Relaxed structures from a DFT study of pyridine adsorbed on bare monoclinic WO3(001)

They can include metastable forms and reference structures, such as a clean host or a free molecule. Learned potentials proposed many of the starting structures, and made any amorphous part.

A slab (C5H5NO96W32), relaxed in r2SCAN+rVV10 with the first 64 atoms held:
139
Lattice="10.4162 0 0 -0.0416 10.4161 0 0 0 37" pbc="T T F"
O 4.424 1.112 5
O 9.318 1.441 5.007
O 9.612 6.32 5
O 4.089 6.649 5.007
W 4.149 1.048 6.661
W 9.277 1.123 6.662
O 8.126 4.812 6.746
O 2.88 4.854 6.699
W 4.048 6.331 6.662
W 9.336 6.256 6.661
O 2.897 10.02 6.746
O 8.067 10.062 6.699
O 2.665 2.281 6.782
O 5.561 5.127 6.781
O 7.852 7.489 6.782
O 0.332 10.335 6.781
O 7.856 2.3 7.171
O 0.109 2.528 7.24
O 5.28 2.561 7.194
O 0.368 5.108 7.168
O 2.628 7.508 7.171
O 5.297 7.737 7.24
O 0.051 7.769 7.194
O 5.555 10.316 7.168
W 1.564 3.659 7.407
W 6.673 3.763 7.408
W 6.751 8.867 7.407
W 1.444 8.971 7.408
O 9.296 0.739 8.964
O 3.805 1.02 8.976
O 4.067 5.947 8.964
O 8.992 6.228 8.976
O 1.916 3.687 9.095
O 6.723 4.072 9.104
O 7.103 8.895 9.095
O 1.494 9.28 9.104
W 4.215 0.994 10.665
W 9.344 1.102 10.664
O 0.459 2.131 10.727
O 5.624 2.179 10.667
O 8.207 2.538 10.728
O 0.05 4.708 10.725
W 9.402 6.202 10.665
W 4.115 6.31 10.664
O 5.646 7.339 10.727
O 0.395 7.387 10.667
O 2.978 7.746 10.728
O 5.237 9.916 10.725
O 3.039 2.491 11.233
O 5.211 4.751 11.222
O 2.626 5.152 11.223
O 8.226 7.699 11.233
O -0.018 9.959 11.222
O 7.813 10.36 11.223
W 1.601 3.622 11.293
W 6.707 3.693 11.293
O 7.883 5.107 11.284
W 6.788 8.83 11.293
W 1.478 8.902 11.293
O 2.654 10.315 11.284
O 4.554 1.029 12.857
O 9.432 1.367 12.868
O 9.741 6.237 12.857
O 4.203 6.575 12.868
O 6.727 3.257 12.979
O 1.208 3.595 12.99
O 1.503 8.465 12.978
O 6.395 8.802 12.988
W 9.461 0.925 14.547
W 4.15 0.985 14.55
W 9.332 6.192 14.549
O 2.72 2.131 14.613
O 3.069 4.725 14.588
O 8.32 4.667 14.598
W 4.234 6.143 14.567
O 7.905 7.336 14.623
O 3.093 9.882 14.612
O 8.26 9.918 14.552
O 0.515 10.3 14.62
O 5.739 5.094 14.65
O 7.953 2.076 15.088
O 5.285 2.5 15.134
O 0.485 5.129 15.118
O 2.728 7.305 15.101
O 0.057 7.703 15.127
O 5.685 10.35 15.105
O 0.118 2.452 15.16
W 6.814 3.511 15.173
W 1.535 3.621 15.171
O 5.317 7.677 15.162
W 1.578 8.725 15.177
W 6.729 8.841 15.179
O 9.44 0.567 16.714
O 3.852 0.895 16.748
O 9.018 6.114 16.736
O 4.228 5.886 16.774
O 1.923 3.556 16.864
O 6.921 3.863 16.874
O 7.126 8.831 16.875
O 1.635 9.101 16.878
W 9.496 0.865 18.412
W 4.204 0.953 18.435
W 9.384 6.156 18.42
W 4.281 6.106 18.513
O 5.687 2.039 18.565
O 0.435 7.262 18.568
O 0.505 2.019 18.656
O 8.356 2.356 18.679
O 0.11 4.673 18.675
O 5.712 7.276 18.681
O 3.084 7.584 18.669
O 5.314 9.895 18.76
O 5.37 4.631 18.937
O 2.757 5.003 18.958
O 8.321 7.577 19.037
O 0.102 9.882 19.029
O 3.134 2.349 19.061
W 6.898 3.505 19.139
W 1.609 3.564 19.142
W 1.647 8.718 19.147
O 7.979 10.274 19.072
O 8.029 5.009 19.158
W 6.83 8.785 19.184
O 2.795 10.207 19.156
O 6.789 3.194 20.802
O 1.392 3.533 20.823
O 1.563 8.397 20.808
N 4.232 6.228 20.857
H 4.201 8.287 20.905
O 6.642 8.726 20.865
H 4.239 4.169 21.009
C 4.187 7.394 21.511
C 4.203 5.091 21.572
C 4.122 7.471 22.891
C 4.135 5.085 22.951
H 4.089 8.442 23.366
H 4.112 4.141 23.477
C 4.095 6.298 23.625
H 4.041 6.325 24.707

A slab (C5H5NO96W32), relaxed in r2SCAN+rVV10 with the first 64 atoms held:
139
Lattice="10.4162 0 0 -0.0416 10.4161 0 0 0 37" pbc="T T F"
O 4.424 1.112 5
O 9.318 1.441 5.007
O 9.612 6.32 5
O 4.089 6.649 5.007
W 4.149 1.048 6.661
W 9.277 1.123 6.662
O 8.126 4.812 6.746
O 2.88 4.854 6.699
W 4.048 6.331 6.662
W 9.336 6.256 6.661
O 2.897 10.02 6.746
O 8.067 10.062 6.699
O 2.665 2.281 6.782
O 5.561 5.127 6.781
O 7.852 7.489 6.782
O 0.332 10.335 6.781
O 7.856 2.3 7.171
O 0.109 2.528 7.24
O 5.28 2.561 7.194
O 0.368 5.108 7.168
O 2.628 7.508 7.171
O 5.297 7.737 7.24
O 0.051 7.769 7.194
O 5.555 10.316 7.168
W 1.564 3.659 7.407
W 6.673 3.763 7.408
W 6.751 8.867 7.407
W 1.444 8.971 7.408
O 9.296 0.739 8.964
O 3.805 1.02 8.976
O 4.067 5.947 8.964
O 8.992 6.228 8.976
O 1.916 3.687 9.095
O 6.723 4.072 9.104
O 7.103 8.895 9.095
O 1.494 9.28 9.104
W 4.215 0.994 10.665
W 9.344 1.102 10.664
O 0.459 2.131 10.727
O 5.624 2.179 10.667
O 8.207 2.538 10.728
O 0.05 4.708 10.725
W 9.402 6.202 10.665
W 4.115 6.31 10.664
O 5.646 7.339 10.727
O 0.395 7.387 10.667
O 2.978 7.746 10.728
O 5.237 9.916 10.725
O 3.039 2.491 11.233
O 5.211 4.751 11.222
O 2.626 5.152 11.223
O 8.226 7.699 11.233
O -0.018 9.959 11.222
O 7.813 10.36 11.223
W 1.601 3.622 11.293
W 6.707 3.693 11.293
O 7.883 5.107 11.284
W 6.788 8.83 11.293
W 1.478 8.902 11.293
O 2.654 10.315 11.284
O 4.554 1.029 12.857
O 9.432 1.367 12.868
O 9.741 6.237 12.857
O 4.203 6.575 12.868
O 6.732 3.26 12.979
O 1.202 3.6 12.988
O 1.506 8.469 12.978
O 6.389 8.806 12.987
W 9.462 0.921 14.547
W 4.144 0.999 14.549
W 9.33 6.206 14.548
O 8.257 9.918 14.547
O 2.715 2.139 14.597
O 3.064 4.726 14.583
O 8.322 4.674 14.611
W 4.233 6.14 14.566
O 7.899 7.34 14.607
O 3.092 9.888 14.624
O 0.518 10.3 14.624
O 5.738 5.093 14.657
O 7.956 2.072 15.086
O 5.288 2.503 15.127
O 0.479 5.135 15.124
O 2.726 7.304 15.095
O 0.057 7.71 15.118
O 5.676 10.353 15.117
O 0.117 2.452 15.161
W 6.823 3.511 15.172
W 1.527 3.629 15.169
O 5.314 7.676 15.163
W 1.585 8.727 15.182
W 6.721 8.847 15.174
O 9.444 0.55 16.715
O 3.824 0.948 16.737
O 9.015 6.167 16.744
O 4.206 5.883 16.773
O 1.92 3.564 16.862
O 6.936 3.848 16.875
O 7.135 8.822 16.867
O 1.642 9.078 16.889
W 9.508 0.831 18.415
W 4.178 0.985 18.424
W 9.362 6.191 18.433
W 4.295 6.062 18.515
O 5.691 2.029 18.583
O 0.434 7.262 18.633
O 0.5 2.018 18.652
O 8.368 2.341 18.697
O 0.098 4.687 18.664
O 5.715 7.257 18.655
O 3.094 7.569 18.728
O 5.298 9.899 18.677
O 5.383 4.606 18.895
O 3.12 2.372 19.047
O 2.748 5.013 18.969
O 0.113 9.873 19.029
W 6.921 3.474 19.138
W 1.574 3.577 19.134
O 8.295 7.582 19.064
O 2.797 10.223 19.141
O 7.971 10.265 19.064
O 8.027 5.007 19.155
W 1.687 8.708 19.173
W 6.771 8.807 19.157
O 6.81 3.206 20.807
O 1.351 3.555 20.814
O 1.591 8.451 20.845
O 6.533 8.762 20.833
N 4.372 6.142 20.862
H 6.436 6.105 20.856
H 2.322 6.131 21.069
C 5.558 6.102 21.487
C 3.257 6.122 21.605
C 5.671 6.051 22.863
C 3.287 6.079 22.987
H 6.653 6.016 23.314
H 2.356 6.066 23.536
C 4.515 6.043 23.63
H 4.571 6.003 24.71
